Relaxed structures from a DFT study of C on N's site next to a vacancy of N in AlN (P63mc)

They can include metastable forms, forms that only their symmetry keeps from distorting, and reference structures, such as a clean host or a free molecule. Many lattices were held, and may come from another functional. Learned potentials proposed many of the starting structures, and made any amorphous part.

A supercell with the defect (80 Al, 1 C and 78 N atoms), relaxed in r2SCAN:
159
Lattice="-12.4285 0 0 6.2142 -5.3817 9.9579 -1.5536 13.4542 0" pbc="T T T"
Al -12.431 1.802 0.002
Al -9.321 1.801 0.002
Al -6.212 1.799 0.002
Al -3.11 1.79 0.001
Al -10.873 4.491 0
Al -7.765 4.482 0.002
Al -4.658 4.483 0.001
Al -1.559 4.482 0.004
Al -12.442 7.167 0.013
Al -9.311 7.158 0.012
Al -6.207 7.17 0.006
Al -3.109 7.172 0.003
Al -7.751 9.867 0.01
Al -4.662 9.868 0.006
Al -1.571 9.869 0.012
Al -12.44 12.575 0.009
Al -9.322 12.575 0.011
Al -6.217 12.554 -0.001
N -10.868 9.861 1.85
N -10.881 -0.893 1.906
N -7.762 -0.891 1.905
N -4.664 -0.899 1.898
N -1.557 -0.897 1.899
N -9.32 1.797 1.9
N -6.213 1.795 1.898
N -3.109 1.79 1.899
N 0 1.797 1.901
N -10.872 4.489 1.897
N -7.767 4.489 1.896
N -4.658 4.484 1.896
N -1.554 4.484 1.902
N -9.318 7.179 1.896
N -6.214 7.176 1.898
N -3.107 7.176 1.9
N -0.001 7.166 1.908
N -7.772 9.864 1.895
N -4.666 9.866 1.902
N -1.56 9.87 1.908
Al -10.874 0.901 2.491
Al -7.766 0.903 2.494
Al -4.663 0.898 2.491
Al -1.553 0.897 2.488
Al -9.318 3.59 2.492
Al -6.212 3.589 2.493
Al -3.108 3.586 2.492
Al 0.002 3.59 2.489
Al -10.878 6.277 2.496
Al -7.759 6.277 2.499
Al -4.659 6.277 2.494
Al -1.559 6.277 2.496
Al -9.329 8.973 2.483
Al -6.212 8.964 2.497
Al -3.11 8.968 2.496
Al 0 8.968 2.472
Al -10.874 11.66 2.47
Al -7.769 11.666 2.494
Al -4.662 11.662 2.492
Al -1.557 11.663 2.493
N -9.321 -1.801 4.374
N -6.214 -1.794 4.39
N -3.108 -1.791 4.391
N 0 -1.794 4.39
N -7.769 0.896 4.39
N -4.662 0.898 4.393
N -1.548 0.893 4.387
N 1.557 0.897 4.389
N -9.32 3.589 4.389
N -6.22 3.585 4.377
N -3.095 3.58 4.383
N 0.008 3.588 4.388
N -7.766 6.28 4.394
N -4.662 6.287 4.379
N -1.555 6.279 4.396
N 1.557 6.28 4.392
N -9.323 8.97 4.382
N -6.217 8.973 4.39
N -3.109 8.972 4.391
N 0.004 8.97 4.377
Al -7.771 -0.898 4.974
Al -4.662 -0.895 4.983
Al -1.551 -0.9 4.979
Al 1.557 -0.9 4.972
Al -9.319 1.795 4.98
Al -6.218 1.801 4.987
Al -3.103 1.789 4.967
Al 0.005 1.792 4.976
Al -7.762 4.481 4.99
Al -4.662 4.486 5.018
Al -1.547 4.483 4.968
Al 1.56 4.484 4.981
Al -9.318 7.176 4.985
Al -6.208 7.175 4.992
Al -3.116 7.176 4.989
Al 0 7.177 4.978
Al -7.77 9.867 4.982
Al -4.662 9.869 4.982
Al -1.552 9.865 4.974
Al 1.553 9.865 4.978
N -6.221 -3.577 6.88
N -3.108 -3.576 6.882
N 0.008 -3.583 6.875
N 3.106 -3.594 6.876
N -7.777 -0.906 6.875
N -4.661 -0.89 6.884
N -1.546 -0.904 6.879
N 1.558 -0.901 6.874
N -6.237 1.767 6.883
N -3.079 1.761 6.883
N 0.009 1.787 6.877
N 3.103 1.79 6.88
N -7.798 4.48 6.886
N -1.513 4.476 6.884
N 1.555 4.483 6.88
N -9.321 7.176 6.883
N -6.225 7.21 6.887
N -3.095 7.211 6.884
N -0.002 7.171 6.88
C -4.661 4.486 6.962
Al -3.085 3.575 7.338
Al -6.218 -1.786 7.467
Al -3.107 -1.786 7.468
Al 0.008 -1.796 7.465
Al 3.106 -1.802 7.467
Al -7.778 0.884 7.469
Al -4.668 0.911 7.462
Al -1.533 0.882 7.465
Al 1.559 0.89 7.466
Al -6.236 3.573 7.483
Al 0.019 3.577 7.466
Al 3.1 3.585 7.471
Al -7.758 6.274 7.468
Al -4.659 6.308 7.483
Al -1.567 6.279 7.459
Al 1.554 6.277 7.466
Al -6.22 8.986 7.472
Al -3.102 8.987 7.469
Al -0.001 8.965 7.466
Al 3.108 8.969 7.47
N -4.664 -4.47 9.373
N -1.551 -4.472 9.371
N 1.549 -4.49 9.367
N 4.66 -4.483 9.37
N -6.213 -1.783 9.369
N -3.106 -1.784 9.369
N 0.002 -1.79 9.366
N 3.105 -1.8 9.368
N -4.655 0.92 9.368
N -1.549 0.904 9.367
N 1.553 0.894 9.367
N 4.654 0.889 9.371
N -6.25 3.566 9.403
N -0.006 3.581 9.368
N 3.095 3.584 9.374
N -7.768 6.279 9.373
N -4.66 6.321 9.402
N -1.569 6.264 9.366
N 1.549 6.277 9.369
Al -4.705 4.511 9.881
Al 3.105 7.176 9.957
